Relaxed structures from a DFT study of interstitial Mo in SiC (P63mc)

They can include metastable forms and reference structures, such as a clean host or a free molecule. Learned potentials proposed many of the starting structures, and made any amorphous part.

A periodic cell (C80MoSi80, charge +1, net moment 1 μB), relaxed in HSE06:
161
Lattice="-6.1558 10.6622 0 7.6948 -2.6655 -10.0772 -12.3116 -5.3311 0" pbc="T T T"
Si 1.541 -2.652 -10.075
Si 4.604 -2.669 -10.076
Si -1.537 -2.629 -10.061
Si -3.073 0.004 -10.076
Si 0.005 0.011 -10.076
Si -4.582 2.649 -10.058
Si -1.528 2.662 -10.075
Si -3.066 5.327 -10.074
Si -0.006 5.321 -10.076
Si 1.501 7.974 -10.066
Si -3.134 -5.299 -10.036
Si 0.06 -5.297 -10.031
Si -7.693 2.601 -10.035
C -6.157 -5.334 -8.19
C -3.079 -5.328 -8.175
C -7.694 -2.665 -8.189
C -4.615 -2.664 -8.191
C -1.539 -2.656 -8.182
C 1.537 -2.664 -8.188
C 4.612 -2.669 -8.188
C -9.236 0.001 -8.19
C -6.153 0.001 -8.19
C -3.079 0.002 -8.19
C -0.001 0.002 -8.186
C 3.077 0.001 -8.187
C -10.787 2.656 -8.188
C -7.691 2.663 -8.174
C -4.604 2.66 -8.177
C -1.536 2.664 -8.187
C 1.541 2.666 -8.187
C -6.148 5.335 -8.168
C -3.076 5.329 -8.187
C -0.003 5.328 -8.188
Si -4.619 -6.229 -7.567
Si -6.154 -3.553 -7.565
Si -3.078 -3.546 -7.554
Si 0 -3.544 -7.55
Si -7.693 -0.887 -7.565
Si -4.617 -0.888 -7.559
Si -1.545 -0.885 -7.562
Si 1.539 -0.888 -7.561
Si 4.613 -0.892 -7.563
Si -9.241 1.78 -7.566
Si -6.145 1.773 -7.551
Si 0.001 1.779 -7.56
Si 3.079 1.778 -7.559
Si -7.691 4.445 -7.558
Si -1.538 4.439 -7.555
Si 1.536 4.442 -7.562
Si -3.081 7.106 -7.556
Si -0.01 7.102 -7.554
Si -3.07 1.774 -7.55
Si -4.606 4.438 -7.548
C -7.693 -6.222 -5.666
C -9.233 -3.554 -5.659
C -6.153 -3.556 -5.668
C -3.08 -3.556 -5.664
C -10.773 -0.885 -5.665
C -7.695 -0.885 -5.668
C -4.623 -0.89 -5.664
C -1.558 -0.897 -5.676
C 1.535 -0.89 -5.664
C -12.313 1.775 -5.661
C -9.231 1.794 -5.682
C -6.153 1.778 -5.661
C -3.077 1.774 -5.658
C -0.003 1.775 -5.663
C -10.758 4.434 -5.683
C -7.687 4.446 -5.668
C -4.612 4.442 -5.658
C -1.538 4.441 -5.66
C -6.157 7.111 -5.66
C -3.079 7.108 -5.661
Si -6.132 -5.344 -5.09
Si -7.694 -2.665 -5.052
Si -9.233 0.027 -5.09
Si -0.027 -0.014 -5.087
Si -4.615 -2.666 -5.041
Si -1.544 -2.671 -5.042
Si -6.155 0.003 -5.04
Si -3.088 -0.002 -5.041
Si 3.077 0 -5.05
Si -10.772 2.665 -5.05
Si -7.688 2.674 -5.046
Si -4.614 2.666 -5.036
Si -1.543 2.665 -5.038
Si 1.538 2.665 -5.049
Si -9.225 5.329 -5.048
Si -6.15 5.333 -5.04
Si -3.076 5.331 -5.037
Si -0.003 5.332 -5.039
Si -4.618 7.994 -5.039
Si -1.54 7.993 -5.04
C -9.234 -5.367 -3.153
C -4.611 -2.668 -3.151
C -10.804 -2.649 -3.152
C -7.664 -2.647 -3.153
C -0.113 -0.065 -3.201
C -3.104 -0.006 -3.153
C -9.23 0.124 -3.204
C -10.764 2.669 -3.16
C -7.683 2.687 -3.157
C -12.202 5.273 -3.205
C -9.212 5.324 -3.158
C -6.147 5.334 -3.152
C -7.708 7.977 -3.154
C -12.314 0.005 -3.149
C -6.158 0.008 -3.15
C -13.846 2.661 -3.149
C -4.618 2.669 -3.148
C -1.55 2.664 -3.147
C -3.076 5.331 -3.148
C -4.621 7.989 -3.149
Si -10.974 -4.559 -2.61
Si -7.494 -4.554 -2.609
Si -9.231 -1.549 -2.61
Si -12.334 -1.767 -2.512
Si -6.135 -1.764 -2.512
Si -3.079 -1.781 -2.518
Si -13.853 0.886 -2.518
Si -10.793 0.92 -2.518
Si -7.669 0.933 -2.518
Si -4.626 0.895 -2.517
Si -1.594 0.889 -2.518
Si -15.391 3.53 -2.512
Si -12.293 3.521 -2.519
Si -9.225 3.556 -2.519
Si -6.148 3.565 -2.519
Si -3.085 3.557 -2.517
Si -10.72 6.221 -2.518
Si -7.686 6.208 -2.519
Si -4.614 6.214 -2.518
Si -6.18 8.838 -2.518
Mo -9.235 -3.555 -1.735
C -10.843 -4.484 -0.566
C -12.333 -1.767 -0.625
C -6.134 -1.764 -0.624
C -9.231 -1.698 -0.568
C -13.851 0.888 -0.624
C -10.774 0.899 -0.627
C -7.692 0.904 -0.626
C -4.62 0.894 -0.624
C -1.558 0.883 -0.627
C -15.39 3.531 -0.625
C -12.303 3.549 -0.628
C -9.231 3.555 -0.626
C -6.154 3.559 -0.624
C -3.083 3.556 -0.624
C -13.779 6.182 -0.566
C -10.756 6.215 -0.626
C -7.69 6.214 -0.625
C -4.616 6.216 -0.624
C -9.232 8.883 -0.624
C -6.167 8.872 -0.628
Si -12.314 0.01 0
Si -13.842 2.659 0
Si -4.619 2.669 0
Si -1.554 2.662 -0.001
Si -6.152 5.33 0.001
Si -3.078 5.331 0
Si -4.626 7.986 -0.001

A periodic cell (C80MoSi80, charge +2, net moment 2 μB), relaxed in HSE06:
161
Lattice="-6.1558 10.6622 0 7.6948 -2.6655 -10.0772 -12.3116 -5.3311 0" pbc="T T T"
Si 0.001 -5.328 -10.076
Si -1.541 -2.666 -10.075
Si -3.075 -0.001 -10.076
Si 0 -0.001 -10.076
C -6.167 -5.34 -8.201
C -3.085 -5.327 -8.187
C -7.7 -2.81 -8.248
C -4.618 -2.674 -8.188
C -1.542 -2.666 -8.188
C 1.529 -2.671 -8.191
C 4.594 -2.661 -8.197
C -9.231 -0.008 -8.171
C -6.146 -0.026 -8.181
C -3.075 0.001 -8.186
C 0 -0.003 -8.19
C 3.065 -0.027 -8.195
C -10.892 2.726 -8.249
C -7.705 2.697 -8.187
C -4.504 2.73 -8.245
C -1.514 2.671 -8.193
C 1.546 2.66 -8.189
C -6.153 5.334 -8.186
C -3.062 5.348 -8.194
C 0.003 5.334 -8.19
Si -7.676 -1.148 -7.663
Si -9.432 1.929 -7.659
Si -5.96 1.906 -7.673
Si -4.64 -6.183 -7.557
Si -6.132 -3.597 -7.557
Si -3.075 -3.551 -7.556
Si -0.003 -3.548 -7.556
Si -1.533 -0.892 -7.557
Si 1.529 -0.903 -7.558
Si 4.607 -0.895 -7.558
Si 3.047 1.723 -7.557
Si -3.024 1.775 -7.559
Si 0.009 1.771 -7.558
Si -1.535 4.446 -7.558
Si -4.591 4.491 -7.557
Si -3.088 7.118 -7.559
Si -0.056 7.105 -7.558
Si -4.594 -0.907 -7.548
Si 1.523 4.429 -7.546
Si -7.697 4.477 -7.547
Mo -7.683 0.899 -6.749
C -7.697 -6.221 -5.663
C -9.237 -3.568 -5.666
C -6.154 -3.565 -5.666
C -3.077 -3.552 -5.664
C -10.791 -0.899 -5.66
C -4.594 -0.9 -5.663
C -1.533 -0.89 -5.665
C 1.538 -0.892 -5.664
C -12.323 1.78 -5.666
C -3.067 1.779 -5.669
C 0.003 1.772 -5.666
C -10.78 4.448 -5.665
C -1.541 4.445 -5.666
C -7.693 4.474 -5.66
C -4.61 4.452 -5.667
C -6.155 7.114 -5.663
C -3.081 7.112 -5.664
C -7.695 -0.961 -5.626
C -9.292 1.815 -5.623
C -6.102 1.812 -5.623
Si -6.164 -5.336 -5.034
Si -7.697 -2.713 -5.02
Si -4.612 -2.678 -5.036
Si -1.537 -2.664 -5.038
Si -6.085 -0.051 -4.975
Si -9.298 -0.041 -4.982
Si -3.059 0.001 -5.039
Si 0.003 -0.004 -5.041
Si 3.073 -0.013 -5.038
Si 1.535 2.65 -5.035
Si -10.814 2.687 -5.019
Si -4.576 2.69 -5.024
Si -1.527 2.669 -5.043
Si -7.7 2.762 -4.966
Si -9.243 5.345 -5.035
Si -6.143 5.35 -5.034
Si -3.072 5.34 -5.038
Si -0.014 5.334 -5.035
Si -4.618 7.999 -5.039
Si -1.55 8 -5.037
C -4.617 -2.664 -3.154
C -3.08 0.001 -3.158
C -0.001 -0.001 -3.151
C -1.534 2.667 -3.161
C -9.232 5.331 -3.152
C -7.694 7.997 -3.151
C -9.235 -5.334 -3.148
C -10.771 -2.667 -3.15
C -7.695 -2.674 -3.142
C -12.312 0.001 -3.149
C -9.238 -0.003 -3.127
C -6.156 -0.005 -3.127
C -13.853 2.666 -3.147
C -10.779 2.67 -3.14
C -7.696 2.67 -3.121
C -4.612 2.668 -3.149
C -12.311 5.331 -3.146
C -6.152 5.332 -3.149
C -3.076 5.331 -3.149
C -4.617 7.997 -3.149
Si -10.775 -4.444 -2.525
Si -7.697 -4.449 -2.518
Si -12.311 -1.778 -2.522
Si -9.236 -1.79 -2.508
Si -6.154 -1.792 -2.508
Si -3.075 -1.776 -2.523
Si -13.85 0.889 -2.523
Si -10.783 0.892 -2.508
Si -7.698 0.886 -2.506
Si -4.607 0.892 -2.514
Si -1.543 0.892 -2.537
Si -3.07 3.55 -2.531
Si -15.392 3.553 -2.523
Si -12.318 3.556 -2.516
Si -9.246 3.564 -2.505
Si -6.143 3.563 -2.508
Si -10.765 6.224 -2.529
Si -7.692 6.222 -2.52
Si -4.615 6.222 -2.523
Si -6.156 8.883 -2.525
C -1.557 0.895 -0.65
C -10.777 -4.441 -0.626
C -12.314 -1.778 -0.627
C -9.235 -1.78 -0.618
C -6.156 -1.781 -0.621
C -13.852 0.885 -0.624
C -10.776 0.889 -0.618
C -7.698 0.887 -0.622
C -4.623 0.884 -0.628
C -3.081 3.533 -0.647
C -15.388 3.556 -0.62
C -12.31 3.556 -0.619
C -9.234 3.556 -0.619
C -6.154 3.554 -0.621
C -13.848 6.22 -0.622
C -10.752 6.231 -0.643
C -7.687 6.221 -0.627
C -4.614 6.219 -0.622
C -9.23 8.888 -0.63
C -6.154 8.885 -0.624
Si -0.029 0.013 -0.06
Si -12.282 5.348 -0.055
Si -3.079 5.297 -0.059
Si -10.776 -2.662 -0.002
Si -12.31 -0.005 -0.002
Si -6.16 -0.003 0
Si -3.086 0 -0.01
Si -13.852 2.665 -0.019
Si -4.621 2.655 -0.006
Si -1.542 2.662 -0.016
Si -15.391 5.333 -0.023
Si -9.223 5.335 -0.005
Si -6.155 5.329 -0.002
Si -10.765 8.004 -0.006
Si -7.696 7.996 -0.006
Si -4.612 7.999 -0.014

A periodic cell (C80MoSi80, charge +3, net moment 3 μB), relaxed in HSE06:
161
Lattice="-6.1558 10.6622 0 7.6948 -2.6655 -10.0772 -12.3116 -5.3311 0" pbc="T T T"
Si 0.001 -5.328 -10.075
Si -1.54 -2.666 -10.074
Si 1.535 -2.668 -10.076
Si -3.072 0 -10.076
Si 0.001 0 -10.075
C -7.699 -2.804 -8.252
C -10.894 2.731 -8.253
C -4.491 2.738 -8.25
C -6.166 -5.336 -8.2
C -3.082 -5.333 -8.186
C -4.62 -2.668 -8.187
C -1.542 -2.666 -8.188
C 1.529 -2.671 -8.191
C 4.595 -2.658 -8.197
C -9.233 0 -8.169
C -6.156 0.001 -8.169
C -3.074 0.004 -8.186
C 0.001 -0.001 -8.19
C 3.066 -0.024 -8.195
C -7.694 2.665 -8.168
C -1.51 2.673 -8.194
C 1.548 2.664 -8.188
C -6.153 5.33 -8.186
C 0.003 5.337 -8.19
C -3.06 5.351 -8.195
Si -7.698 -1.135 -7.7
Si -9.449 1.897 -7.7
Si -5.938 1.903 -7.699
Si -4.639 -6.179 -7.559
Si -6.131 -3.593 -7.559
Si -3.072 -3.55 -7.556
Si -0.003 -3.548 -7.555
Si -1.53 -0.892 -7.556
Si 1.529 -0.902 -7.558
Si 4.607 -0.892 -7.558
Si 3.046 1.725 -7.558
Si -3.014 1.776 -7.559
Si 0.01 1.771 -7.558
Si -1.536 4.447 -7.558
Si -4.587 4.498 -7.558
Si -3.087 7.12 -7.559
Si -0.061 7.106 -7.559
Si -4.587 -0.903 -7.545
Si 1.511 4.425 -7.544
Si -7.693 4.475 -7.544
Mo -7.694 0.889 -6.68
C -7.696 -6.22 -5.663
C -9.237 -3.563 -5.667
C -6.153 -3.559 -5.668
C -3.075 -3.553 -5.664
C -10.801 -0.905 -5.657
C -4.589 -0.902 -5.662
C -1.532 -0.891 -5.665
C 1.539 -0.891 -5.664
C -12.322 1.778 -5.667
C -3.066 1.779 -5.671
C 0.001 1.77 -5.666
C -10.776 4.448 -5.667
C -1.543 4.445 -5.666
C -7.692 4.474 -5.659
C -4.611 4.452 -5.668
C -6.154 7.114 -5.663
C -3.081 7.112 -5.665
C -7.696 -0.951 -5.644
C -9.288 1.807 -5.643
C -6.101 1.809 -5.646
Si -6.165 -5.336 -5.033
Si -7.697 -2.725 -5.019
Si -4.607 -2.682 -5.033
Si -1.535 -2.663 -5.037
Si -9.331 -0.057 -4.953
Si -6.059 -0.055 -4.955
Si -3.051 0.002 -5.036
Si 0.004 -0.005 -5.04
Si 3.073 -0.013 -5.037
Si 1.529 2.641 -5.031
Si -10.825 2.693 -5.019
Si -4.564 2.696 -5.024
Si -1.525 2.67 -5.042
Si -7.693 2.777 -4.954
Si -9.243 5.348 -5.032
Si -3.071 5.342 -5.037
Si -0.024 5.334 -5.031
Si -6.14 5.354 -5.032
Si -4.617 8 -5.04
Si -1.552 8.001 -5.037
C -4.616 -2.663 -3.154
C -3.079 0.001 -3.157
C -4.615 2.666 -3.153
C -1.534 2.668 -3.161
C -9.23 5.331 -3.153
C -7.694 7.997 -3.151
C -9.234 -5.333 -3.148
C -10.772 -2.668 -3.147
C -7.695 -2.67 -3.144
C -12.313 0.002 -3.147
C -9.238 -0.002 -3.118
C -6.155 -0.003 -3.122
C -0.001 0 -3.15
C -13.852 2.667 -3.147
C -10.776 2.668 -3.143
C -7.694 2.669 -3.12
C -12.309 5.333 -3.146
C -6.152 5.332 -3.149
C -3.077 5.332 -3.149
C -4.617 7.997 -3.149
Si -7.697 -4.45 -2.518
Si -10.774 -4.446 -2.524
Si -12.313 -1.778 -2.52
Si -9.237 -1.796 -2.501
Si -6.152 -1.795 -2.504
Si -3.073 -1.775 -2.522
Si -13.852 0.89 -2.523
Si -10.79 0.895 -2.502
Si -7.695 0.888 -2.5
Si -4.601 0.893 -2.509
Si -1.542 0.893 -2.537
Si -15.393 3.553 -2.529
Si -12.319 3.556 -2.518
Si -9.246 3.567 -2.503
Si -6.14 3.566 -2.505
Si -3.07 3.55 -2.533
Si -10.763 6.225 -2.529
Si -7.691 6.224 -2.52
Si -4.616 6.223 -2.525
Si -6.157 8.884 -2.528
C -1.558 0.897 -0.651
C -10.775 -4.443 -0.62
C -12.313 -1.778 -0.625
C -9.234 -1.78 -0.616
C -6.156 -1.781 -0.62
C -13.852 0.887 -0.62
C -10.775 0.89 -0.617
C -7.697 0.888 -0.621
C -4.624 0.885 -0.626
C -3.082 3.533 -0.649
C -15.389 3.554 -0.623
C -12.31 3.557 -0.618
C -9.234 3.557 -0.619
C -6.154 3.554 -0.621
C -13.848 6.219 -0.618
C -10.749 6.233 -0.645
C -7.687 6.222 -0.627
C -4.614 6.219 -0.622
C -9.229 8.89 -0.629
C -6.155 8.887 -0.624
Si -0.033 0.016 -0.067
Si -3.08 5.295 -0.066
Si -12.276 5.352 -0.062
Si -10.775 -2.662 -0.002
Si -12.31 -0.004 -0.002
Si -3.086 0.001 -0.01
Si -13.853 2.667 -0.029
Si -4.622 2.656 -0.005
Si -1.542 2.663 -0.016
Si -15.39 5.328 -0.029
Si -9.22 5.336 -0.006
Si -6.157 5.33 -0.003
Si -10.763 8.006 -0.007
Si -7.698 7.996 -0.008
Si -4.615 7.998 -0.032

A periodic cell (C80MoSi80, charge +2, net moment 2 μB), relaxed in HSE06:
161
Lattice="-6.1558 10.6622 0 7.6948 -2.6655 -10.0772 -12.3116 -5.3311 0" pbc="T T T"
Si -1.539 -2.666 -10.075
Si -3.073 0.001 -10.075
C -6.161 -5.339 -8.199
C -3.079 -5.331 -8.187
C -7.695 -2.803 -8.247
C -4.619 -2.666 -8.187
C -1.54 -2.666 -8.189
C 1.533 -2.669 -8.192
C 4.601 -2.659 -8.198
C -9.255 -0.027 -8.187
C -6.151 0.006 -8.17
C -3.072 0.004 -8.187
C 0.001 -0.005 -8.191
C 3.069 -0.026 -8.195
C -10.879 2.723 -8.249
C -7.676 2.688 -8.181
C -4.484 2.741 -8.246
C -1.508 2.672 -8.195
C 1.545 2.654 -8.189
C -6.146 5.338 -8.187
C 0.001 5.333 -8.192
C -3.057 5.354 -8.197
Si -7.734 -1.14 -7.658
Si -9.44 1.877 -7.671
Si -5.939 1.931 -7.663
Si -4.632 -6.187 -7.558
Si -6.131 -3.591 -7.558
Si -3.073 -3.55 -7.557
Si 0 -3.546 -7.557
Si -1.532 -0.892 -7.557
Si 1.532 -0.902 -7.559
Si 4.612 -0.893 -7.558
Si 3.05 1.723 -7.557
Si -3.014 1.777 -7.558
Si 0.01 1.767 -7.559
Si -1.534 4.446 -7.559
Si -4.583 4.5 -7.557
Si -3.082 7.121 -7.56
Si -0.051 7.104 -7.559
Si -4.596 -0.894 -7.548
Si 1.512 4.419 -7.547
Si -7.685 4.473 -7.547
Mo -7.706 0.892 -6.75
C -7.695 -6.221 -5.663
C -9.236 -3.57 -5.665
C -6.153 -3.562 -5.667
C -3.077 -3.552 -5.665
C -10.8 -0.907 -5.659
C -4.599 -0.897 -5.665
C -1.535 -0.891 -5.665
C 1.538 -0.894 -5.665
C -12.321 1.778 -5.666
C -3.063 1.781 -5.67
C 0.003 1.769 -5.667
C -10.775 4.445 -5.666
C -1.541 4.445 -5.667
C -7.692 4.47 -5.662
C -4.605 4.456 -5.667
C -6.154 7.113 -5.664
C -3.078 7.113 -5.665
C -7.701 -0.961 -5.625
C -9.289 1.804 -5.621
C -6.092 1.817 -5.629
Si -6.161 -5.336 -5.034
Si -7.697 -2.715 -5.019
Si -4.611 -2.674 -5.038
Si -1.537 -2.664 -5.04
Si -9.313 -0.056 -4.966
Si -6.089 -0.035 -4.986
Si -3.061 0.003 -5.041
Si 0.002 -0.006 -5.041
Si 3.074 -0.015 -5.037
Si 1.533 2.643 -5.034
Si -10.812 2.685 -5.018
Si -4.573 2.692 -5.026
Si -1.525 2.669 -5.043
Si -7.684 2.754 -4.974
Si -9.24 5.344 -5.037
Si -6.141 5.348 -5.036
Si -3.07 5.342 -5.038
Si -0.019 5.333 -5.033
Si -4.617 7.998 -5.04
Si -1.548 8 -5.036
C -4.615 -2.663 -3.156
C -3.078 0.001 -3.159
C 0 -0.001 -3.152
C -4.61 2.668 -3.15
C -1.532 2.668 -3.161
C -9.23 5.331 -3.155
C -6.151 5.331 -3.151
C -7.694 7.996 -3.154
C -9.233 -5.335 -3.147
C -10.771 -2.669 -3.148
C -7.695 -2.675 -3.141
C -12.312 0.002 -3.147
C -9.237 -0.005 -3.121
C -6.153 -0.002 -3.132
C -13.852 2.667 -3.146
C -10.779 2.669 -3.14
C -7.692 2.669 -3.125
C -12.309 5.331 -3.146
C -3.074 5.332 -3.149
C -4.616 7.996 -3.15
Si -7.695 -4.45 -2.517
Si -10.773 -4.446 -2.524
Si -12.31 -1.778 -2.521
Si -9.234 -1.794 -2.504
Si -6.153 -1.789 -2.512
Si -3.074 -1.775 -2.526
Si -13.85 0.891 -2.52
Si -10.785 0.894 -2.504
Si -7.692 0.887 -2.507
Si -4.606 0.892 -2.516
Si -1.542 0.892 -2.537
Si -15.392 3.552 -2.523
Si -12.318 3.556 -2.514
Si -9.242 3.562 -2.508
Si -6.141 3.562 -2.509
Si -3.068 3.551 -2.531
Si -10.763 6.225 -2.531
Si -7.69 6.222 -2.523
Si -4.615 6.22 -2.526
Si -6.157 8.883 -2.529
C -1.554 0.896 -0.65
C -10.774 -4.442 -0.624
C -12.311 -1.777 -0.625
C -9.232 -1.78 -0.617
C -6.154 -1.78 -0.624
C -13.851 0.889 -0.62
C -10.774 0.89 -0.617
C -7.696 0.887 -0.623
C -4.621 0.885 -0.629
C -3.078 3.534 -0.646
C -15.392 3.554 -0.62
C -12.311 3.557 -0.616
C -9.233 3.556 -0.621
C -6.153 3.552 -0.622
C -13.845 6.219 -0.62
C -10.748 6.232 -0.645
C -7.685 6.221 -0.629
C -4.614 6.215 -0.627
C -9.228 8.89 -0.632
C -6.157 8.885 -0.629
Si -0.026 0.013 -0.061
Si -3.078 5.299 -0.058
Si -12.277 5.35 -0.055
Si -10.773 -2.663 -0.002
Si -7.69 -2.662 0.001
Si -12.31 -0.002 -0.001
Si -6.157 -0.002 -0.002
Si -3.083 0.001 -0.011
Si -13.856 2.669 -0.011
Si -7.693 2.664 0
Si -4.619 2.655 -0.007
Si -1.539 2.663 -0.015
Si -15.388 5.33 -0.019
Si -9.22 5.335 -0.007
Si -6.155 5.327 -0.004
Si -10.763 8.006 -0.009
Si -7.696 7.996 -0.008
Si -4.619 7.993 -0.025

A periodic cell (C80MoSi80, charge +1, net moment 1 μB), relaxed in HSE06:
161
Lattice="-6.1558 10.6622 0 7.6948 -2.6655 -10.0772 -12.3116 -5.3311 0" pbc="T T T"
Si 0.002 -5.331 -10.076
Si -3.073 0.001 -10.076
C -6.164 -5.337 -8.199
C -3.082 -5.328 -8.188
C -7.697 -2.79 -8.242
C -4.614 -2.672 -8.188
C -1.54 -2.667 -8.189
C 1.532 -2.669 -8.192
C 4.597 -2.66 -8.197
C -9.264 -0.019 -8.191
C -6.124 -0.017 -8.19
C -3.066 0.001 -8.187
C 0.003 -0.004 -8.191
C 3.068 -0.022 -8.195
C -10.881 2.722 -8.244
C -7.694 2.699 -8.19
C -4.503 2.73 -8.24
C -1.512 2.671 -8.195
C 1.543 2.656 -8.19
C -6.15 5.337 -8.187
C -3.063 5.35 -8.195
C -0.005 5.333 -8.192
Si -4.635 -6.188 -7.557
Si -6.135 -3.587 -7.557
Si -3.074 -3.553 -7.558
Si -0.001 -3.55 -7.558
Si -7.697 -1.118 -7.646
Si -4.594 -0.899 -7.552
Si -1.53 -0.892 -7.558
Si 1.533 -0.901 -7.559
Si 4.61 -0.892 -7.558
Si 3.053 1.732 -7.557
Si -3.023 1.776 -7.557
Si 0.01 1.769 -7.56
Si -9.433 1.887 -7.648
Si -5.954 1.892 -7.648
Si -1.537 4.446 -7.56
Si 1.519 4.429 -7.552
Si -7.693 4.465 -7.551
Si -4.591 4.489 -7.557
Si -3.085 7.118 -7.56
Si -0.051 7.106 -7.558
Mo -7.693 0.888 -6.772
C -7.697 -6.221 -5.664
C -9.235 -3.571 -5.665
C -6.154 -3.565 -5.665
C -3.077 -3.555 -5.665
C -10.792 -0.902 -5.663
C -4.596 -0.899 -5.666
C -1.533 -0.891 -5.666
C 1.538 -0.894 -5.665
C -12.327 1.781 -5.665
C -3.059 1.782 -5.668
C 0.006 1.771 -5.667
C -10.781 4.447 -5.665
C -1.539 4.445 -5.667
C -7.693 4.463 -5.664
C -4.604 4.454 -5.666
C -6.155 7.111 -5.664
C -3.081 7.113 -5.665
C -7.696 -0.969 -5.602
C -9.302 1.814 -5.601
C -6.085 1.816 -5.604
Si -6.161 -5.335 -5.036
Si -7.696 -2.705 -5.02
Si -4.613 -2.675 -5.041
Si -1.538 -2.666 -5.041
Si -9.291 -0.035 -4.991
Si -6.098 -0.034 -4.993
Si -3.063 0.002 -5.043
Si 0.003 -0.004 -5.042
Si 3.074 -0.012 -5.038
Si -10.806 2.682 -5.02
Si -7.693 2.73 -4.992
Si -4.58 2.685 -5.025
Si -1.524 2.669 -5.045
Si 1.539 2.651 -5.038
Si -9.239 5.337 -5.04
Si -6.146 5.34 -5.039
Si -3.071 5.34 -5.04
Si -0.01 5.335 -5.038
Si -4.619 7.996 -5.04
Si -1.55 8 -5.037
C -10.77 -2.668 -3.151
C -4.616 -2.665 -3.156
C -12.311 0.002 -3.151
C -3.078 0.001 -3.159
C 0 -0.001 -3.153
C -1.531 2.668 -3.16
C -9.231 5.33 -3.155
C -6.152 5.33 -3.153
C -3.074 5.332 -3.151
C -7.695 7.995 -3.154
C -4.617 7.995 -3.15
C -9.234 -5.336 -3.148
C -7.695 -2.679 -3.138
C -9.239 -0.004 -3.127
C -6.152 -0.004 -3.131
C -13.853 2.667 -3.147
C -10.782 2.67 -3.138
C -7.694 2.669 -3.129
C -4.606 2.67 -3.146
C -12.311 5.33 -3.147
Si -7.696 -4.45 -2.515
Si -10.773 -4.445 -2.524
Si -12.308 -1.777 -2.523
Si -9.233 -1.788 -2.509
Si -6.155 -1.788 -2.513
Si -3.076 -1.776 -2.526
Si -13.848 0.889 -2.523
Si -10.78 0.893 -2.509
Si -7.695 0.887 -2.514
Si -4.609 0.892 -2.517
Si -1.542 0.892 -2.537
Si -15.392 3.551 -2.519
Si -12.316 3.556 -2.515
Si -9.241 3.558 -2.512
Si -6.145 3.558 -2.514
Si -3.069 3.551 -2.529
Si -10.765 6.223 -2.531
Si -7.692 6.22 -2.524
Si -4.616 6.219 -2.525
Si -6.158 8.883 -2.527
C -10.775 -4.443 -0.627
C -12.311 -1.778 -0.627
C -9.233 -1.781 -0.618
C -6.155 -1.781 -0.623
C -13.849 0.885 -0.626
C -10.774 0.889 -0.618
C -7.696 0.887 -0.624
C -4.621 0.885 -0.628
C -1.554 0.895 -0.649
C -3.078 3.537 -0.644
C -15.39 3.552 -0.62
C -12.309 3.557 -0.621
C -9.232 3.556 -0.621
C -6.153 3.553 -0.623
C -13.847 6.217 -0.621
C -10.752 6.23 -0.643
C -7.687 6.22 -0.629
C -4.615 6.216 -0.629
C -9.231 8.889 -0.632
C -6.157 8.885 -0.63
Si -0.024 0.011 -0.053
Si -3.077 5.304 -0.051
Si -10.774 -2.665 -0.001
Si -12.31 -0.003 -0.001
Si -9.234 -0.001 0
Si -6.159 -0.003 -0.003
Si -3.084 0.001 -0.01
Si -13.85 2.665 -0.009
Si -7.693 2.664 -0.002
Si -4.619 2.657 -0.007
Si -1.539 2.664 -0.013
Si -15.389 5.329 -0.009
Si -12.283 5.346 -0.047
Si -9.222 5.333 -0.007
Si -6.154 5.328 -0.003
Si -10.766 8.003 -0.007
Si -7.696 7.997 -0.007
Si -4.617 7.995 -0.012
